Relaxed point defects in Be2SSe (P3m1)

Each is one defect in a periodic cell, named by the atoms that it adds and removes. Nearby atoms may have rearranged, and its site needn't be the most stable one. Unless it was free, the lattice is the bulk crystal's, which may come from another functional.

Se in place of one Be atom (Be53S27Se28, charge +2), loosely relaxed in r2SCAN:
108
Lattice="10.6194 0 0 5.3097 9.1966 0 0 0 17.496" pbc="T T T"
Be 7.07 2.05 0.014
Be 5.309 5.095 0.014
Be 8.84 5.1 0.017
Be 12.389 5.116 0.02
Be 10.629 8.17 0.021
Be 14.146 8.168 0.023
Be 3.608 2.08 0.058
Be 10.527 2.087 0.07
Be 7.073 8.063 0.075
S 3.547 2.046 2.135
S 7.073 2.04 2.104
S 10.596 2.05 2.143
S 5.303 5.104 2.104
S 8.845 5.105 2.106
S 12.385 5.106 2.107
S 7.075 8.147 2.145
S 10.616 8.172 2.108
S 14.154 8.171 2.109
Be 1.767 1.02 2.814
Be 5.322 1.015 2.805
Be 8.832 1.016 2.808
Be 3.539 4.101 2.805
Be 7.077 4.086 2.794
Be 10.616 4.103 2.807
Be 5.295 7.14 2.809
Be 8.863 7.142 2.808
Be 12.389 7.153 2.793
S 1.772 1.025 4.91
S 5.314 1.024 4.907
S 8.85 1.023 4.909
S 3.542 4.093 4.907
S 7.083 4.091 4.898
S 10.622 4.094 4.909
S 5.31 7.154 4.91
S 8.855 7.154 4.909
S 12.392 7.156 4.898
Be 3.541 2.045 5.577
Be 7.079 2.048 5.574
Be 10.616 2.046 5.577
Be 5.312 5.108 5.576
Be 8.847 5.109 5.577
Be 12.389 5.115 5.576
Be 7.079 8.172 5.578
Be 10.624 8.172 5.576
Be 14.154 8.172 5.577
S 3.538 2.043 7.701
S 7.079 2.046 7.693
S 10.619 2.043 7.702
S 5.311 5.109 7.695
S 8.846 5.109 7.698
S 12.387 5.113 7.694
S 7.078 8.177 7.703
S 10.621 8.171 7.695
S 14.154 8.172 7.696
Be 1.773 1.026 8.336
Be 5.318 1.02 8.325
Be 8.847 1.02 8.326
Be 3.541 4.098 8.327
Be 7.082 4.09 8.342
Be 10.622 4.097 8.33
Be 5.307 7.155 8.329
Be 8.856 7.154 8.33
Be 12.391 7.155 8.348
Se 1.781 1.036 10.643
Se 5.336 1.014 10.584
Se 8.842 1.015 10.591
Se 3.546 4.119 10.587
Se 7.085 4.094 10.607
Se 10.625 4.112 10.597
Se 5.301 7.158 10.597
Se 8.869 7.155 10.6
Se 12.395 7.158 10.616
Be 3.583 2.07 11.277
Be 10.593 2.062 11.279
Be 7.082 8.157 11.282
Be 7.083 2.049 11.367
Be 5.316 5.114 11.37
Be 8.846 5.112 11.371
Be 12.392 5.115 11.386
Be 10.627 8.176 11.387
Be 14.155 8.175 11.39
Se 3.802 2.184 13.528
Se 7.085 2.061 13.625
Se 10.381 2.16 13.559
Se 5.327 5.118 13.632
Se 8.839 5.115 13.642
Se 12.392 5.097 13.643
Se 7.071 7.948 13.579
Se 10.621 8.18 13.645
Se 14.153 8.173 13.647
Se 1.763 1.033 14.491
Be 5.384 0.993 14.479
Be 8.774 0.98 14.492
Be 7.082 4.092 14.468
Be 3.554 4.163 14.477
Be 10.627 4.17 14.495
Be 5.235 7.123 14.498
Be 8.93 7.13 14.503
Be 12.39 7.148 14.46
Se 5.31 1.019 16.683
Se 8.841 1.019 16.69
Se 3.536 4.086 16.682
Se 7.08 4.089 16.681
Se 10.624 4.09 16.694
Se 5.301 7.148 16.694
Se 8.858 7.153 16.699
Se 12.391 7.153 16.682
Se 1.753 1.002 17.019

Se in place of one Be atom (Be53S27Se28, charge +1, atomic moments summing to 0.7 μB), loosely relaxed in r2SCAN:
108
Lattice="10.6194 0 0 5.3097 9.1966 0 0 0 17.496" pbc="T T T"
Be 10.627 8.156 0.005
Be 14.153 8.156 0.004
Be 3.602 2.062 0.077
Be 10.554 2.065 0.079
Be 7.078 8.033 0.08
S 7.076 2.034 2.098
S 5.304 5.097 2.097
S 8.848 5.097 2.098
S 12.386 5.093 2.094
S 10.617 8.163 2.103
S 14.156 8.163 2.103
S 3.561 2.043 2.156
S 10.591 2.044 2.157
S 7.077 8.13 2.16
Be 1.77 1.013 2.816
Be 5.328 1.01 2.806
Be 8.832 1.01 2.806
Be 3.544 4.095 2.803
Be 7.079 4.081 2.785
Be 10.615 4.095 2.804
Be 5.297 7.131 2.806
Be 8.863 7.131 2.806
Be 12.39 7.142 2.782
S 1.773 1.019 4.915
S 5.317 1.016 4.91
S 8.847 1.016 4.911
S 3.543 4.089 4.909
S 7.083 4.087 4.896
S 10.622 4.09 4.91
S 5.308 7.148 4.911
S 8.857 7.148 4.911
S 12.393 7.148 4.894
Be 3.542 2.04 5.583
Be 7.079 2.043 5.578
Be 10.615 2.04 5.583
Be 5.311 5.104 5.582
Be 8.847 5.105 5.582
Be 12.389 5.109 5.58
Be 7.079 8.166 5.586
Be 10.625 8.164 5.581
Be 14.153 8.164 5.581
S 3.539 2.04 7.702
S 7.077 2.046 7.691
S 10.615 2.04 7.702
S 5.312 5.107 7.697
S 8.843 5.107 7.698
S 12.387 5.108 7.695
S 7.077 8.173 7.704
S 10.622 8.163 7.695
S 14.152 8.164 7.696
Be 5.319 1.013 8.332
Be 8.842 1.014 8.332
Be 3.543 4.094 8.341
Be 10.618 4.095 8.341
Be 1.771 1.023 8.354
Be 7.081 4.089 8.358
Be 12.39 7.148 8.361
Be 5.308 7.153 8.351
Be 8.853 7.153 8.351
Se 1.774 1.039 10.628
Se 5.333 1.006 10.575
Se 8.833 1.007 10.576
Se 3.552 4.11 10.589
Se 7.082 4.093 10.612
Se 10.616 4.113 10.59
Se 12.395 7.147 10.618
Se 5.309 7.162 10.601
Se 8.857 7.163 10.602
Be 3.576 2.055 11.286
Be 10.584 2.058 11.283
Be 7.078 2.043 11.371
Be 5.317 5.123 11.392
Be 8.841 5.124 11.391
Be 12.39 5.099 11.391
Be 7.079 8.17 11.361
Be 10.624 8.168 11.394
Be 14.157 8.168 11.396
Se 3.833 2.154 13.511
Se 10.312 2.161 13.507
Se 7.075 2.064 13.62
Se 12.39 5.061 13.638
Se 5.337 5.167 13.64
Se 8.82 5.167 13.642
Se 7.08 8.089 13.582
Se 10.632 8.162 13.644
Se 14.144 8.162 13.646
Be 3.598 4.145 14.432
Be 7.081 4.112 14.442
Be 10.57 4.145 14.44
Be 12.392 7.117 14.441
Be 5.387 0.975 14.463
Be 8.773 0.977 14.464
Be 5.309 7.191 14.456
Be 8.857 7.195 14.461
Se 1.773 1.505 14.678
Se 5.312 1.008 16.678
Se 8.852 1.009 16.68
Se 3.543 4.061 16.664
Se 7.081 4.079 16.672
Se 10.622 4.065 16.672
Se 5.307 7.14 16.683
Se 8.858 7.142 16.689
Se 12.394 7.135 16.674
Se 1.772 0.957 17.073
Be 7.077 2.036 17.492
Be 5.305 5.087 17.489
Be 8.848 5.089 17.491
Be 12.391 5.091 17.487

Be in place of one S atom (Be55S26Se27, charge -2), relaxed in r2SCAN:
108
Lattice="10.6194 0 0 5.3097 9.1966 0 0 0 17.496" pbc="T T T"
Be 7.033 2.043 0.015
Be 5.279 5.108 0.013
Be 8.818 5.116 0.003
Be 12.364 5.119 0.002
Be 7.038 8.168 0.027
Be 10.582 8.181 0.017
Be 14.129 8.174 0.007
Be 3.483 2.045 0.055
S 6.992 2.044 2.112
S 10.502 2.083 2.069
S 5.268 5.102 2.111
S 8.796 5.127 2.097
S 12.357 5.13 2.096
S 7.015 8.182 2.104
S 10.563 8.187 2.118
S 14.12 8.173 2.1
S 3.424 2.043 2.155
Be 5.198 1.045 2.828
Be 8.772 1.028 2.796
Be 3.502 4.079 2.818
Be 7.041 4.088 2.803
Be 10.58 4.126 2.766
Be 5.297 7.158 2.816
Be 8.781 7.175 2.814
Be 12.352 7.178 2.799
Be 1.517 1.065 2.956
S 8.849 1.032 4.863
S 5.177 1.053 4.932
S 7.077 4.083 4.912
S 3.557 4.186 4.926
S 10.653 4.181 4.854
S 8.865 7.096 4.916
S 5.32 7.15 4.916
S 12.382 7.214 4.908
Be 2.012 0.891 4.956
Be 11.001 2.177 5.349
Be 7.075 2.022 5.574
Be 8.87 5.092 5.586
Be 5.313 5.155 5.598
Be 12.407 5.175 5.575
Be 7.14 8.142 5.645
Be 10.571 8.193 5.591
Be 14.189 8.209 5.562
Be 3.424 2.251 5.793
Be 1.969 0.948 7.026
S 10.71 2.004 7.532
S 7.142 2.015 7.705
S 5.342 5.092 7.734
S 8.909 5.051 7.714
S 12.427 5.106 7.708
S 10.636 8.164 7.722
S 14.196 8.153 7.703
S 3.667 2.086 7.817
S 7.123 8.033 7.76
Be 8.965 1.011 8.293
Be 10.699 3.992 8.313
Be 5.375 1.018 8.396
Be 3.583 4.09 8.417
Be 7.124 4.063 8.366
Be 5.365 7.129 8.394
Be 8.869 7.105 8.39
Be 12.415 7.153 8.365
Se 1.804 1.007 10.644
Se 8.901 1.02 10.599
Se 10.653 4.048 10.608
Se 7.103 4.076 10.633
Se 12.411 7.146 10.631
Se 5.341 1.012 10.657
Se 3.565 4.082 10.67
Se 5.334 7.144 10.656
Se 8.877 7.134 10.654
Be 3.512 2.002 11.433
Be 7.118 2.019 11.403
Be 10.698 1.992 11.422
Be 5.325 5.104 11.431
Be 8.886 5.084 11.402
Be 12.398 5.091 11.408
Be 7.1 8.216 11.427
Be 10.635 8.162 11.423
Be 14.18 8.175 11.401
Se 3.533 2.037 13.691
Se 7.074 2.034 13.661
Se 10.609 2.034 13.679
Se 5.305 5.098 13.678
Se 8.846 5.098 13.659
Se 12.381 5.102 13.663
Se 7.071 8.163 13.685
Se 10.61 8.169 13.674
Se 14.151 8.17 13.657
Be 1.762 1.016 14.471
Be 5.301 1.024 14.468
Be 8.842 1.02 14.457
Be 3.534 4.08 14.466
Be 7.08 4.08 14.453
Be 10.613 4.081 14.454
Be 5.304 7.149 14.459
Be 8.84 7.147 14.46
Be 12.383 7.152 14.451
Se 1.734 1.024 16.704
Se 5.267 1.031 16.706
Se 8.809 1.024 16.686
Se 3.514 4.087 16.702
Se 7.056 4.089 16.688
Se 10.596 4.101 16.683
Se 5.278 7.151 16.688
Se 8.823 7.16 16.692
Se 12.36 7.165 16.687
Be 10.57 2.052 17.489

Be in place of one S atom (Be55S26Se27, charge -4), loosely relaxed in r2SCAN:
108
Lattice="10.6194 0 0 5.3097 9.1966 0 0 0 17.496" pbc="T T T"
Be 3.556 2.05 0.025
Be 7.08 2.039 0.021
Be 10.604 2.049 0.027
Be 5.308 5.108 0.023
Be 8.852 5.108 0.025
Be 12.389 5.104 0.027
Be 7.079 8.154 0.028
Be 10.617 8.174 0.025
Be 14.159 8.172 0.024
S 3.548 2.046 2.075
S 7.077 2.041 2.1
S 10.604 2.044 2.077
S 5.308 5.104 2.101
S 8.849 5.106 2.104
S 12.387 5.101 2.108
S 7.075 8.156 2.076
S 10.614 8.172 2.107
S 14.155 8.17 2.106
Be 5.285 1.041 2.828
Be 8.873 1.038 2.826
Be 10.618 4.05 2.836
Be 3.546 4.051 2.83
Be 7.084 4.089 2.811
Be 12.387 7.149 2.822
Be 5.339 7.163 2.826
Be 8.818 7.168 2.835
Be 1.771 1.027 2.925
Be 1.788 1.035 4.891
S 5.341 1.034 4.905
S 8.828 1.027 4.902
S 3.566 4.104 4.907
S 7.087 4.092 4.907
S 10.608 4.092 4.911
S 5.305 7.133 4.903
S 8.85 7.14 4.909
S 12.386 7.148 4.914
Be 3.424 1.972 5.619
Be 7.086 2.006 5.56
Be 10.751 1.95 5.62
Be 5.279 5.133 5.56
Be 8.888 5.132 5.559
Be 12.388 5.055 5.569
Be 10.578 8.196 5.568
Be 14.183 8.187 5.567
Be 7.068 8.334 5.611
Be 1.785 1.023 6.744
S 7.081 2.041 7.719
S 5.308 5.114 7.718
S 8.854 5.114 7.716
S 12.389 5.095 7.714
S 10.61 8.181 7.713
S 14.162 8.177 7.713
S 3.627 2.093 7.751
S 10.533 2.088 7.754
S 7.076 8.083 7.751
Be 7.086 4.093 8.338
Be 12.388 7.151 8.326
Be 5.295 1.072 8.355
Be 8.87 1.069 8.356
Be 3.575 4.049 8.355
Be 10.592 4.042 8.352
Be 5.36 7.152 8.355
Be 8.797 7.156 8.35
Se 7.085 4.09 10.638
Se 12.391 7.154 10.63
Se 1.777 1.027 10.666
Se 5.317 1.026 10.658
Se 8.853 1.023 10.659
Se 3.547 4.09 10.66
Se 10.623 4.086 10.659
Se 5.313 7.158 10.659
Se 8.851 7.159 10.658
Be 3.497 2.016 11.424
Be 7.081 2.035 11.419
Be 10.666 2.012 11.423
Be 5.304 5.115 11.416
Be 8.858 5.114 11.414
Be 12.39 5.106 11.41
Be 7.078 8.231 11.425
Be 10.619 8.175 11.411
Be 14.156 8.172 11.413
Se 3.541 2.042 13.692
Se 7.077 2.043 13.677
Se 10.614 2.041 13.692
Se 5.309 5.103 13.675
Se 8.848 5.105 13.674
Se 12.387 5.105 13.67
Se 7.077 8.167 13.693
Se 10.619 8.169 13.672
Se 14.152 8.168 13.673
Be 1.772 1.021 14.479
Be 5.312 1.021 14.465
Be 8.85 1.021 14.465
Be 3.542 4.087 14.466
Be 7.083 4.088 14.465
Be 10.621 4.086 14.466
Be 12.389 7.149 14.465
Be 5.31 7.15 14.464
Be 8.851 7.151 14.466
Se 1.774 1.023 16.697
Se 5.321 1.019 16.684
Se 8.847 1.017 16.684
Se 3.544 4.095 16.686
Se 7.084 4.089 16.69
Se 10.625 4.094 16.687
Se 5.306 7.151 16.684
Se 8.859 7.151 16.686
Se 12.392 7.153 16.694

Be in place of one S atom (Be55S26Se27, charge -3, atomic moments summing to 0.5 μB), relaxed in r2SCAN:
108
Lattice="10.6194 0 0 5.3097 9.1966 0 0 0 17.496" pbc="T T T"
Be 3.546 2.046 0.024
Be 7.08 2.04 0.022
Be 10.607 2.049 0.02
Be 5.309 5.109 0.021
Be 8.85 5.109 0.019
Be 12.389 5.107 0.018
Be 7.08 8.157 0.02
Be 10.618 8.175 0.02
Be 14.163 8.176 0.022
S 3.54 2.044 2.088
S 7.078 2.041 2.111
S 10.609 2.05 2.079
S 5.309 5.107 2.109
S 8.849 5.108 2.107
S 12.388 5.109 2.107
S 7.08 8.159 2.078
S 10.617 8.173 2.109
S 14.163 8.175 2.112
Be 5.288 1.038 2.815
Be 8.88 1.042 2.824
Be 3.543 4.063 2.81
Be 7.084 4.089 2.808
Be 10.621 4.062 2.816
Be 5.344 7.168 2.825
Be 8.825 7.167 2.821
Be 12.395 7.158 2.811
Be 1.767 1.021 2.907
Be 1.762 0.993 4.912
S 5.32 1.032 4.902
S 8.878 1.048 4.912
S 3.554 4.122 4.898
S 7.088 4.092 4.912
S 10.615 4.138 4.907
S 8.875 7.129 4.914
S 5.338 7.156 4.915
S 12.409 7.175 4.914
Be 3.44 2.044 5.609
Be 7.093 2.013 5.571
Be 10.785 2.116 5.626
Be 5.295 5.138 5.574
Be 8.875 5.127 5.58
Be 12.392 5.103 5.57
Be 10.601 8.189 5.571
Be 14.207 8.203 5.573
Be 7.175 8.255 5.642
Be 1.794 1.028 6.866
S 7.064 2.029 7.719
S 3.576 2.059 7.708
S 10.54 2.078 7.738
S 5.291 5.09 7.72
S 8.849 5.098 7.723
S 12.381 5.097 7.71
S 10.606 8.166 7.712
S 14.16 8.169 7.715
S 7.073 8.059 7.76
Be 12.388 7.15 8.345
Be 5.281 1.031 8.35
Be 8.859 1.047 8.36
Be 3.534 4.048 8.352
Be 10.601 4.044 8.366
Be 7.076 4.081 8.351
Be 5.339 7.133 8.37
Be 8.807 7.14 8.374
Se 5.304 1.024 10.639
Se 8.849 1.021 10.646
Se 3.539 4.076 10.642
Se 7.079 4.084 10.632
Se 12.389 7.151 10.629
Se 1.77 1.02 10.653
Se 10.618 4.078 10.652
Se 5.309 7.15 10.653
Se 8.846 7.152 10.656
Be 3.485 2.007 11.427
Be 7.074 2.03 11.412
Be 10.664 2.006 11.425
Be 5.297 5.105 11.412
Be 8.853 5.107 11.415
Be 12.386 5.099 11.403
Be 7.073 8.227 11.425
Be 10.613 8.173 11.406
Be 14.155 8.171 11.41
Se 3.538 2.04 13.689
Se 7.073 2.039 13.669
Se 10.61 2.04 13.687
Se 5.303 5.101 13.668
Se 8.847 5.103 13.669
Se 12.385 5.105 13.66
Se 7.074 8.163 13.688
Se 10.618 8.168 13.663
Se 14.148 8.166 13.666
Be 1.768 1.019 14.474
Be 5.309 1.02 14.462
Be 8.847 1.02 14.461
Be 3.538 4.085 14.463
Be 7.08 4.087 14.458
Be 10.62 4.085 14.462
Be 5.307 7.149 14.461
Be 12.387 7.149 14.462
Be 8.849 7.151 14.461
Se 1.772 1.022 16.695
Se 5.318 1.023 16.688
Se 8.847 1.022 16.686
Se 3.545 4.093 16.689
Se 7.083 4.088 16.689
Se 10.623 4.095 16.687
Se 5.308 7.151 16.686
Se 8.859 7.152 16.685
Se 12.394 7.157 16.697

Be in place of one Se atom (Be55S27Se26, charge +4), relaxed in r2SCAN:
108
Lattice="10.6194 0 0 5.3097 9.1966 0 0 0 17.496" pbc="T T T"
Be 7.082 2.026 0.071
Be 5.341 5.106 0.059
Be 8.83 5.103 0.058
Be 12.396 5.119 0.101
Be 10.625 8.135 0.113
Be 14.162 8.137 0.113
Be 3.912 2.225 0.218
Be 10.251 2.226 0.214
Be 7.087 7.73 0.207
S 7.081 2.017 2.144
S 5.307 5.086 2.134
S 8.857 5.083 2.133
S 3.552 2.029 2.159
S 10.61 2.03 2.156
S 12.391 5.088 2.156
S 7.084 8.137 2.157
S 10.621 8.149 2.169
S 14.161 8.149 2.169
Be 1.775 0.998 2.814
Be 7.083 4.062 2.847
Be 5.339 0.984 2.87
Be 8.83 0.985 2.869
Be 3.542 4.096 2.865
Be 10.627 4.095 2.865
Be 5.292 7.122 2.866
Be 8.879 7.121 2.867
Be 12.394 7.136 2.864
S 1.775 1.005 4.911
S 8.852 1.005 4.95
S 3.546 4.076 4.946
S 7.085 4.071 4.937
S 10.624 4.075 4.946
S 5.312 7.134 4.948
S 8.857 7.133 4.948
S 5.318 1.005 4.951
S 12.395 7.138 4.95
Be 3.548 2.029 5.601
Be 7.081 2.03 5.624
Be 10.614 2.028 5.601
Be 5.318 5.089 5.619
Be 8.845 5.089 5.619
Be 12.391 5.098 5.619
Be 7.081 8.146 5.602
Be 10.625 8.154 5.625
Be 14.157 8.155 5.626
S 3.537 2.026 7.736
S 7.076 2.027 7.742
S 10.616 2.026 7.736
S 5.311 5.091 7.734
S 8.842 5.092 7.733
S 12.386 5.099 7.733
S 7.077 8.156 7.734
S 10.621 8.158 7.741
S 14.153 8.158 7.742
Be 1.77 1.003 8.179
Be 3.539 4.09 8.348
Be 10.62 4.091 8.347
Be 5.32 0.998 8.372
Be 8.84 0.999 8.371
Be 7.079 4.071 8.381
Be 5.296 7.136 8.368
Be 8.864 7.136 8.366
Be 12.39 7.142 8.377
Se 3.546 4.101 10.623
Se 7.079 4.074 10.65
Se 10.612 4.105 10.622
Se 5.293 7.139 10.632
Se 8.869 7.14 10.631
Se 5.323 1.005 10.655
Se 8.837 1.006 10.653
Se 12.393 7.154 10.66
Se 1.771 0.995 10.754
Be 3.591 2.081 11.315
Be 10.56 2.085 11.308
Be 12.386 5.098 11.326
Be 7.075 2.039 11.429
Be 5.318 5.102 11.397
Be 8.83 5.105 11.395
Be 7.078 8.03 11.412
Be 10.618 8.157 11.421
Be 14.158 8.159 11.426
Be 1.768 0.924 13.03
Se 7.074 2.032 13.705
Se 3.578 2.055 13.676
Se 10.564 2.066 13.657
Se 5.345 5.135 13.666
Se 8.791 5.14 13.664
Se 12.38 5.096 13.676
Se 7.071 8.117 13.67
Se 10.62 8.152 13.694
Se 14.145 8.156 13.699
Be 1.755 2.99 14.36
Be 5.384 0.949 14.543
Be 8.781 0.957 14.539
Be 7.073 4.073 14.502
Be 3.662 4.198 14.49
Be 10.478 4.207 14.484
Be 5.292 7.169 14.481
Be 8.858 7.173 14.484
Be 12.387 7.215 14.57
Se 5.297 0.97 16.735
Se 8.875 0.971 16.732
Se 10.675 4.047 16.695
Se 3.51 4.059 16.704
Se 7.089 4.066 16.725
Se 5.309 7.17 16.712
Se 8.866 7.162 16.714
Se 12.397 7.141 16.759

Be in place of one Se atom (Be55S27Se26, charge -2), loosely relaxed in r2SCAN:
108
Lattice="10.6194 0 0 5.3097 9.1966 0 0 0 17.496" pbc="T T T"
Be 7.088 8.155 0.001
Be 10.664 2.068 0.06
S 3.555 2.044 2.113
S 7.094 2.039 2.074
S 5.305 5.105 2.09
S 8.839 5.108 2.119
S 12.398 5.121 2.112
S 7.079 8.158 2.122
S 10.621 8.174 2.088
S 14.166 8.186 2.079
S 10.636 2.05 2.161
Be 1.785 1.018 2.793
Be 5.328 1.024 2.768
Be 8.858 1.026 2.78
Be 3.547 4.093 2.78
Be 7.076 4.081 2.772
Be 10.626 4.1 2.792
Be 5.304 7.15 2.774
Be 8.853 7.15 2.782
Be 12.401 7.168 2.77
S 1.777 1.016 4.911
S 5.318 1.02 4.897
S 8.846 1.022 4.905
S 3.539 4.089 4.902
S 7.071 4.083 4.899
S 10.62 4.096 4.911
S 5.302 7.149 4.9
S 8.855 7.154 4.902
S 12.391 7.162 4.899
Be 3.545 2.04 5.59
Be 7.075 2.039 5.602
Be 10.614 2.04 5.597
Be 5.299 5.104 5.596
Be 8.837 5.108 5.588
Be 12.388 5.115 5.593
Be 7.074 8.16 5.587
Be 10.619 8.174 5.598
Be 14.153 8.175 5.602
S 3.535 2.037 7.693
S 7.066 2.036 7.711
S 10.609 2.036 7.693
S 5.287 5.099 7.709
S 8.821 5.104 7.69
S 12.38 5.112 7.697
S 7.064 8.146 7.687
S 10.607 8.167 7.712
S 14.146 8.17 7.712
Be 1.774 0.994 8.361
Be 5.296 1.02 8.403
Be 8.844 1.023 8.424
Be 3.517 4.078 8.394
Be 7.062 4.082 8.396
Be 10.601 4.101 8.371
Be 5.294 7.145 8.399
Be 8.835 7.141 8.392
Be 12.382 7.15 8.408
Se 1.751 0.989 10.543
Se 5.284 1.024 10.631
Se 8.851 1.038 10.634
Se 3.497 4.069 10.626
Se 7.052 4.082 10.619
Se 10.591 4.082 10.557
Se 5.288 7.141 10.624
Se 8.831 7.134 10.622
Se 12.379 7.147 10.638
Be 3.461 2.005 11.414
Be 5.267 5.089 11.417
Be 8.841 5.073 11.422
Be 12.32 5.079 11.428
Be 7.055 8.175 11.42
Be 10.595 8.166 11.415
Be 7.059 2.036 11.461
Be 10.644 2.044 11.462
Be 14.146 8.188 11.461
Be 11.219 2.316 13.398
Se 7.059 2.025 13.638
Se 5.206 5.061 13.64
Se 7.058 8.082 13.649
Se 10.585 8.163 13.644
Se 14.162 8.235 13.641
Se 3.305 1.984 13.653
Se 12.241 5.034 13.665
Se 8.788 5.08 13.652
Be 5.269 1.047 14.378
Be 3.427 4.046 14.4
Be 7.009 4.045 14.368
Be 5.238 7.127 14.372
Be 8.826 7.105 14.41
Be 12.415 7.168 14.382
Be 10.404 3.865 14.514
Be 1.454 0.855 14.552
Be 9.967 1.592 14.621
Se 8.959 1.085 16.642
Se 5.34 1.035 16.653
Se 3.524 4.081 16.67
Se 7.079 4.102 16.655
Se 5.322 7.147 16.662
Se 8.861 7.15 16.679
Se 12.417 7.184 16.661
Se 1.805 0.998 16.773
Se 10.625 4.122 16.761
Be 7.137 2.052 17.414
Be 5.301 5.102 17.45
Be 10.631 8.182 17.448
Be 14.197 8.224 17.425
Be 3.57 2.031 17.484
Be 8.846 5.112 17.491
Be 12.392 5.143 17.481

Be in place of one Se atom (Be55S27Se26, charge -4), loosely relaxed in r2SCAN:
108
Lattice="10.6194 0 0 5.3097 9.1966 0 0 0 17.496" pbc="T T T"
Be 3.544 2.042 0.005
Be 10.614 2.042 0.007
Be 5.309 5.113 0.004
Be 8.85 5.112 0.005
Be 7.079 8.177 0.006
Be 10.623 8.169 0.002
Be 14.154 8.17 0.003
S 3.546 2.026 2.11
S 7.076 2.031 2.097
S 10.606 2.026 2.112
S 5.307 5.09 2.111
S 8.848 5.09 2.112
S 12.388 5.08 2.11
S 7.077 8.155 2.109
S 10.627 8.15 2.108
S 14.145 8.15 2.108
Be 1.77 1.005 2.805
Be 5.323 0.998 2.801
Be 8.835 0.998 2.801
Be 3.545 4.069 2.834
Be 7.08 4.074 2.82
Be 10.618 4.069 2.834
Be 5.304 7.137 2.808
Be 8.855 7.137 2.809
Be 12.39 7.116 2.826
S 1.772 1.008 4.876
S 5.336 0.978 4.882
S 8.825 0.979 4.882
S 3.556 4.058 4.916
S 7.082 4.065 4.901
S 10.611 4.061 4.916
S 5.3 7.138 4.885
S 8.863 7.138 4.886
S 12.393 7.085 4.921
Be 3.572 2.012 5.595
Be 7.077 2.024 5.623
Be 10.583 2.015 5.593
Be 7.078 8.146 5.593
Be 10.635 8.129 5.626
Be 14.143 8.132 5.624
Be 12.393 5.008 5.7
Be 5.334 5.109 5.685
Be 8.825 5.106 5.682
S 3.601 1.861 7.623
S 10.557 1.865 7.62
S 7.079 8.108 7.628
S 7.074 2.039 7.703
S 5.335 5.133 7.704
S 8.816 5.126 7.702
S 10.658 8.108 7.706
S 14.12 8.116 7.705
S 12.398 4.97 7.761
Be 7.077 4.211 8.323
Be 5.334 0.978 8.372
Be 8.823 0.984 8.368
Be 12.395 7.004 8.389
Be 5.344 7.112 8.361
Be 8.828 7.101 8.367
Be 1.77 0.871 8.473
Be 2.822 3.355 8.873
Be 11.327 3.368 8.858
Be 1.748 1.998 10.147
Be 1.747 0.228 10.644
Se 5.335 1.071 10.627
Se 8.81 1.077 10.623
Se 7.083 4.191 10.613
Se 12.398 7.13 10.64
Se 5.398 7.391 10.593
Se 8.78 7.359 10.586
Se 3.622 4.134 10.77
Se 10.555 4.144 10.753
Be 10.722 1.952 11.336
Be 10.607 8.197 11.331
Be 14.168 8.208 11.334
Be 3.414 1.935 11.351
Be 7.07 2.119 11.366
Be 12.391 5.067 11.441
Be 5.366 5.319 11.356
Be 8.802 5.311 11.354
Se 10.621 8.186 13.648
Se 3.535 2.038 13.681
Se 10.617 2.038 13.676
Se 7.072 2.079 13.656
Se 12.386 5.114 13.706
Se 5.311 5.162 13.663
Se 8.836 5.161 13.668
Se 7.075 8.219 13.688
Se 14.153 8.189 13.65
Be 5.304 1.041 14.418
Be 8.854 1.045 14.417
Be 3.563 4.084 14.416
Be 7.078 4.134 14.416
Be 10.595 4.084 14.413
Be 5.35 7.214 14.437
Be 8.81 7.215 14.435
Be 12.39 7.172 14.425
Be 1.77 1.015 14.46
Se 1.772 1.034 16.726
Se 5.317 1.021 16.691
Se 8.849 1.022 16.69
Se 3.552 4.09 16.695
Se 7.084 4.097 16.688
Se 10.615 4.088 16.694
Se 5.31 7.162 16.709
Se 8.856 7.161 16.708
Se 12.393 7.153 16.695
Be 7.079 2.044 17.487
Be 12.389 5.099 17.492
